Relaxed structures: P-1 Bi4O7(010) on R-3m KHoS2(0001)

1 cell of Bi4O7(010) on 4 of KHoS2(0001), with [100] along [1-100]; the film is strained by +3.8% and +1.8% in the plane and −1.6% along its normal. The learned potential PET-MAD placed the film on the substrate, for up to three pairs of terminations. DFT then relaxed up to 6 Å on each side of the interface, with the rest of the substrate held and the rest of the film rigid, and the same atoms of each slab alone.

The interface (32 Bi, 12 Ho, 12 K, 56 O and 24 S atoms), relaxed in r2SCAN+rVV10:
136
Lattice="-5.9993 -3.4637 0 3.9996 -6.9274 0 0 0 60.48" pbc="T T F"
K -0.024 -6.943 6.776
K -2.024 -3.479 6.776
S 1.994 -8.084 8.626
S -0.006 -4.621 8.626
S -1.997 -8.079 8.661
S -3.997 -4.615 8.661
Ho 2.013 -5.767 10.115
Ho 0.013 -2.304 10.115
Ho -0.021 -9.248 10.157
Ho -2.02 -5.784 10.157
S 0.014 -6.918 11.636
S 3.984 -6.935 11.637
S -1.986 -3.454 11.636
S 1.985 -3.471 11.637
K -2 -8.082 13.771
K -4 -4.618 13.771
K 0 -4.618 13.771
K -2 -1.155 13.771
S -2 -5.773 15.932
S 2 -5.773 15.932
S -4 -2.309 15.932
S 0 -2.309 15.932
Ho 0 -6.927 17.407
Ho -2 -3.464 17.407
Ho 2 -3.464 17.407
Ho 0 0 17.407
S -2 -8.082 18.882
S -4 -4.618 18.882
S 0 -4.618 18.882
S -2 -1.155 18.882
K -2 -5.773 21.043
K 2 -5.773 21.043
K -4 -2.309 21.043
K 0 -2.309 21.043
S 0.016 -6.923 23.201
S -1.988 -3.452 23.201
S 1.988 -3.471 23.194
S -0.02 -0.011 23.198
Ho -1.993 -8.087 24.669
Ho -4 -4.611 24.667
Ho -0.008 -4.624 24.674
Ho -2.019 -1.165 24.696
S -2.004 -5.778 26.095
S -4.019 -2.32 26.117
S 2.016 -5.773 26.184
S 0.009 -2.294 26.18
Bi 1.811 -3.575 28.251
K -0.125 -7.009 28.385
K -2.15 -3.548 28.358
Bi -0.096 -0.077 28.747
O 0.22 -4.465 29.179
O -1.803 -1.076 29.268
O -2.62 -8.193 29.395
O -4.412 -5.131 29.435
O -1.722 -10.229 30.953
O -0.297 -7.532 31.103
O -2.691 -3.421 31.052
Bi -0.242 -4.702 31.372
Bi -2.253 -1.337 31.447
Bi -2.239 -8.191 31.496
Bi -4.234 -4.77 31.531
O 1.802 -5.363 31.848
O -2.692 -6.163 31.946
O 0.153 -2.598 31.916
O -1.833 -8.456 33.514
O -4.203 -4.343 33.564
O -0.632 -4.727 33.676
O -2.475 -1.756 33.879
Bi 1.536 -6.079 34.556
Bi -2.195 -5.917 34.551
Bi -0.576 -2.686 34.772
Bi -4.311 -2.532 34.758
O -0.309 -6.854 35.442
O -2.149 -3.879 35.655
O 3.078 -7.09 35.776
O 1.425 -4.299 35.775
O -0.05 -2.44 37.272
O -2.898 -6.019 37.377
O -4.557 -3.227 37.52
Bi -0.587 -7.286 37.791
Bi 1.469 -3.872 37.83
Bi -0.534 -0.404 37.835
Bi -2.477 -3.916 37.877
O 1.494 -7.977 38.161
O -0.163 -5.185 38.289
O 3.002 -5.289 38.394
O 1.512 -3.436 39.884
O -0.15 -0.653 39.892
O -0.924 -7.311 40.015
O -2.762 -4.358 40.219
Bi -2.49 -8.513 40.904
Bi -2.758 -1.746 40.91
Bi -0.87 -5.281 41.126
Bi -4.605 -5.128 41.112
O -0.603 -9.45 41.796
O -2.443 -6.475 42.009
O 1.131 -6.894 42.128
O -1.216 -2.758 42.13
O -0.345 -5.036 43.625
O 2.807 -5.151 43.73
O 1.147 -2.359 43.874
Bi -4.881 -2.954 44.145
Bi -2.771 -6.511 44.231
Bi 1.175 -6.467 44.184
Bi -0.828 -2.999 44.189
O -2.8 -3.645 44.514
O -0.457 -7.78 44.643
O -1.292 -0.956 44.748
O 1.217 -6.031 46.238
O -0.444 -3.248 46.246
O -1.218 -9.906 46.368
O -3.057 -6.954 46.573
Bi -3.052 -4.342 47.264
Bi -0.784 -0.717 47.258
Bi -1.165 -7.877 47.479
Bi 1.099 -4.259 47.466
O -4.897 -5.117 48.15
O -2.709 -9.063 48.396
O -3.119 -2.484 48.402
O -1.471 -5.293 48.465
O -0.642 -7.602 50.03
O 2.508 -7.714 50.132
O 0.855 -4.922 50.184
Bi -3.11 -2.055 50.433
Bi -1.083 -5.592 50.479
Bi 2.944 -5.58 50.741
Bi 0.952 -2.013 50.68
O -3.006 -6.271 50.826
O -4.657 -3.358 50.918
O -1.673 -3.573 51.069
O 1.082 -8.595 52.578
O -0.673 -5.593 52.623
O 0.358 -2.34 52.806
O 2.398 -5.859 52.906
Bi -1.334 -3.338 53.171
Bi 0.805 -6.759 53.65

The strained slab of P-1 Bi4O7(010) alone (32 Bi and 56 O atoms), relaxed in r2SCAN+rVV10:
88
Lattice="-5.9993 -3.4637 0 3.9996 -6.9274 0 0 0 38.4" pbc="T T F"
Bi 1.838 -3.562 6.556
Bi -0.033 -0.054 7.055
O 0.267 -4.443 7.357
O -1.723 -1.052 7.407
O -2.703 -8.183 7.606
O -4.445 -5.211 7.646
O -5.696 -3.29 9.154
O -2.732 -3.489 9.289
O -0.362 -7.538 9.387
Bi -0.304 -4.741 9.49
Bi -2.332 -1.39 9.54
Bi -2.287 -8.193 9.737
Bi -4.256 -4.812 9.773
O 1.77 -5.385 10.026
O 0.133 -2.619 10.093
O -2.714 -6.178 10.177
O -1.907 -8.507 11.743
O -0.652 -4.723 11.826
O -4.258 -4.37 11.793
O -2.477 -1.753 12.029
Bi 1.536 -6.071 12.74
Bi -2.196 -5.909 12.734
Bi -4.311 -2.524 12.942
Bi -0.576 -2.678 12.955
O -0.309 -6.846 13.626
O -2.149 -3.872 13.839
O 3.078 -7.082 13.96
O 1.425 -4.291 13.958
O -0.051 -2.433 15.455
O -2.898 -6.011 15.56
O -4.558 -3.219 15.704
Bi -0.587 -7.278 15.975
Bi 1.469 -3.864 16.014
Bi -0.534 -0.396 16.019
Bi -2.477 -3.908 16.061
O 1.493 -7.969 16.344
O -0.163 -5.177 16.473
O 3.002 -5.281 16.578
O 1.511 -3.428 18.068
O -0.15 -0.645 18.076
O -0.924 -7.303 18.198
O -2.762 -4.35 18.403
Bi -2.49 -8.505 19.088
Bi -2.758 -1.739 19.094
Bi -0.871 -5.273 19.309
Bi -4.606 -5.12 19.296
O -0.603 -9.442 19.979
O -2.444 -6.467 20.193
O 1.131 -6.886 20.312
O -1.216 -2.75 20.314
O -0.345 -5.028 21.809
O 2.807 -5.143 21.914
O 1.147 -2.351 22.058
Bi -4.881 -2.946 22.329
Bi -2.771 -6.504 22.415
Bi 1.174 -6.46 22.368
Bi -0.828 -2.992 22.372
O -2.801 -3.637 22.698
O -0.457 -7.772 22.827
O -1.292 -0.949 22.932
O 1.217 -6.024 24.422
O -0.445 -3.241 24.43
O -1.219 -9.899 24.552
O -3.057 -6.946 24.756
Bi -3.053 -4.334 25.448
Bi -0.785 -0.709 25.442
Bi 1.099 -4.251 25.65
Bi -1.165 -7.869 25.663
O -4.897 -5.11 26.333
O -2.709 -9.055 26.579
O -1.471 -5.286 26.649
O -3.12 -2.476 26.585
O -0.642 -7.595 28.213
O 2.508 -7.706 28.315
O 0.855 -4.914 28.367
Bi -3.11 -2.048 28.616
Bi -1.083 -5.584 28.663
Bi 2.943 -5.573 28.925
Bi 0.951 -2.005 28.863
O -3.006 -6.263 29.01
O -4.657 -3.35 29.102
O -1.674 -3.566 29.253
O 1.082 -8.587 30.762
O -0.673 -5.585 30.806
O 0.357 -2.332 30.99
O 2.398 -5.851 31.09
Bi -1.334 -3.33 31.355
Bi 0.805 -6.752 31.834

The interface (32 Bi, 12 Ho, 12 K, 56 O and 24 S atoms), relaxed in r2SCAN+rVV10:
136
Lattice="-5.9993 -3.4637 0 3.9996 -6.9274 0 0 0 60.48" pbc="T T F"
K -0.024 -6.943 6.777
K -2.024 -3.479 6.777
S 1.994 -8.084 8.627
S -0.006 -4.621 8.627
S -1.997 -8.079 8.662
S -3.997 -4.615 8.662
Ho 2.013 -5.767 10.116
Ho 0.013 -2.304 10.116
Ho -0.021 -9.248 10.158
Ho -2.02 -5.784 10.158
S 0.014 -6.918 11.637
S 3.984 -6.935 11.638
S -1.986 -3.454 11.637
S 1.985 -3.471 11.638
K -2 -8.082 13.772
K -4 -4.618 13.772
K 0 -4.618 13.772
K -2 -1.155 13.772
S -2 -5.773 15.933
S 2 -5.773 15.933
S -4 -2.309 15.933
S 0 -2.309 15.933
Ho 0 -6.927 17.408
Ho -2 -3.464 17.408
Ho 2 -3.464 17.408
Ho 0 0 17.408
S -2 -8.082 18.883
S -4 -4.618 18.883
S 0 -4.618 18.883
S -2 -1.155 18.883
K -2 -5.773 21.044
K 2 -5.773 21.044
K -4 -2.309 21.044
K 0 -2.309 21.044
S -2 -10.379 23.202
S -0.005 -6.934 23.211
S -1.992 -3.453 23.195
S 2 -3.468 23.197
Ho -3.99 -4.616 24.637
Ho -2.012 -8.076 24.695
Ho 2.007 -8.071 24.692
Ho -0.002 -4.625 24.687
S -2.014 -5.76 26.148
S 0.012 -2.302 26.149
S 0.014 -9.224 26.184
S 1.985 -5.785 26.164
Bi -4.042 -4.583 28.358
K -2.148 -8.124 28.466
K -0.031 -4.592 28.508
Bi 1.862 -8.078 28.719
O -2.516 -3.251 29.201
O 0.084 -7.168 29.275
O -3.999 -6.402 29.523
O -5.657 -3.753 29.488
O 2.128 -7.706 30.987
O -2.398 -8.381 31.156
O 0.471 -4.842 31.24
Bi -3.946 -6.958 31.549
Bi -0.03 -6.988 31.466
Bi -1.909 -3.456 31.531
Bi -5.912 -3.471 31.571
O -2.338 -5.597 31.806
O -3.963 -2.768 31.954
O 0.54 -2.042 32.118
O 3.647 -6.8 33.602
O 2.078 -3.888 33.606
O -1.774 -3.118 33.723
O 0.596 -6.963 33.887
Bi -1.673 -5.656 34.599
Bi 0.053 -2.344 34.593
Bi 2.179 -5.747 34.801
Bi -3.555 -2.131 34.814
O -0.079 -4.447 35.484
O -1.735 -1.365 35.698
O -1.568 -7.497 35.818
O -3.159 -4.67 35.817
O -4.03 -2.463 37.314
O 0.493 -1.787 37.419
O 2.904 -5.881 37.562
Bi 0.434 -4.422 37.834
Bi -1.553 -7.954 37.877
Bi -3.55 -4.495 37.873
Bi -1.539 -1.1 37.92
O -0.007 -6.569 38.203
O -1.598 -3.738 38.332
O -3.09 -6.531 38.437
O -1.529 -8.411 39.935
O -3.949 -4.314 39.926
O 0.624 -4.142 40.057
O -1.014 -1.074 40.261
Bi -3.551 -6.85 40.947
Bi 0.722 -6.699 40.953
Bi -5.425 -3.326 41.155
Bi -1.16 -3.173 41.168
O 2.316 -5.489 41.838
O 0.66 -2.408 42.051
O 0.827 -8.54 42.172
O -0.764 -5.713 42.171
O -1.635 -3.506 43.668
O -3.112 -6.293 43.773
O -4.7 -3.46 43.916
Bi -1.155 -5.537 44.226
Bi 2.829 -5.464 44.187
Bi -3.157 -2.069 44.231
Bi 0.856 -2.142 44.274
O 2.388 -7.611 44.557
O 0.797 -4.781 44.685
O -0.695 -7.574 44.79
O -1.554 -5.356 46.28
O -3.134 -2.526 46.288
O -2.98 -8.648 46.411
O -4.618 -5.58 46.615
Bi -1.156 -7.893 47.3
Bi -0.883 -0.814 47.306
Bi -3.03 -4.368 47.508
Bi 1.235 -4.216 47.522
O -5.288 -3.068 48.192
O -2.96 -6.901 48.437
O 1.639 -6.655 48.48
O -0.792 -2.697 48.489
O 0.743 -4.534 50.002
O -0.771 -7.258 50.16
O -2.424 -4.415 50.263
Bi 1.159 -6.584 50.512
Bi -2.906 -6.55 50.61
Bi -0.758 -3.066 50.562
Bi -4.514 -3.067 50.678
O 0.899 -1.806 50.772
O -2.352 -1.685 50.864
O 3.134 -5.848 51.126
O 0.935 -6.216 52.611
O -0.856 -3.722 52.561
O -4.708 -2.828 52.818
O -2.143 -6.883 52.975
Bi -2.549 -9.026 53.235
Bi -0.705 -5.471 53.628

The strained slab of P-1 Bi4O7(010) alone (32 Bi and 56 O atoms), relaxed in r2SCAN+rVV10:
88
Lattice="-5.9993 -3.4637 0 3.9996 -6.9274 0 0 0 38.4" pbc="T T F"
Bi -4.036 -4.547 6.627
Bi 1.827 -7.935 7.043
O -2.623 -3.132 7.293
O 0.001 -7.169 7.452
O -3.902 -6.274 7.721
O -5.65 -3.778 7.652
O 2.154 -7.642 9.142
O -2.365 -8.326 9.396
O 0.399 -4.765 9.511
Bi -0.223 -6.944 9.585
Bi -3.959 -6.95 9.705
Bi -1.814 -3.464 9.662
Bi -5.877 -3.43 9.739
O -2.282 -5.605 9.976
O -3.941 -2.761 10.088
O 0.544 -2.016 10.265
O 3.644 -6.798 11.759
O 2.101 -3.849 11.769
O -1.757 -3.112 11.823
O 0.568 -6.955 12.068
Bi -1.68 -5.648 12.744
Bi 0.046 -2.335 12.738
Bi 2.172 -5.738 12.946
Bi -3.562 -2.122 12.959
O -0.086 -4.438 13.63
O -1.742 -1.356 13.843
O -1.575 -7.488 13.964
O -3.166 -4.661 13.962
O -4.038 -2.454 15.459
O 0.485 -1.778 15.564
O 2.897 -5.872 15.708
Bi -1.56 -7.945 16.023
Bi -3.557 -4.486 16.018
Bi 0.427 -4.413 15.979
Bi -1.546 -1.091 16.065
O -0.015 -6.56 16.348
O -1.605 -3.729 16.477
O -3.097 -6.522 16.582
O -1.536 -8.402 18.08
O -3.956 -4.305 18.072
O 0.617 -4.133 18.202
O -1.021 -1.065 18.407
Bi -3.559 -6.842 19.092
Bi 0.715 -6.69 19.098
Bi -5.432 -3.317 19.3
Bi -1.167 -3.164 19.313
O 2.309 -5.48 19.983
O 0.653 -2.399 20.197
O 0.82 -8.531 20.318
O -0.771 -5.704 20.316
O -1.643 -3.497 21.813
O -3.119 -6.284 21.918
O -4.707 -3.451 22.062
Bi 2.822 -5.456 22.333
Bi -1.163 -5.529 22.372
Bi -3.165 -2.06 22.376
Bi 0.848 -2.134 22.419
O 2.38 -7.602 22.702
O 0.79 -4.772 22.831
O -0.702 -7.565 22.936
O -1.561 -5.347 24.425
O -3.141 -2.517 24.434
O -2.987 -8.639 24.556
O -4.625 -5.571 24.76
Bi -1.164 -7.884 25.446
Bi -0.89 -0.805 25.452
Bi -3.037 -4.359 25.654
Bi 1.228 -4.207 25.667
O -5.295 -3.059 26.337
O -2.967 -6.892 26.582
O 1.631 -6.646 26.626
O -0.799 -2.689 26.634
O 0.735 -4.525 28.148
O -0.779 -7.249 28.305
O -2.431 -4.406 28.409
Bi 1.152 -6.576 28.657
Bi -0.765 -3.057 28.707
Bi -2.913 -6.541 28.756
Bi -4.522 -3.058 28.823
O 0.892 -1.797 28.918
O -2.359 -1.676 29.009
O 3.127 -5.84 29.271
O -0.863 -3.713 30.707
O 0.928 -6.207 30.757
O -4.716 -2.819 30.963
O -2.151 -6.875 31.12
Bi -2.557 -9.017 31.38
Bi -0.712 -5.462 31.774
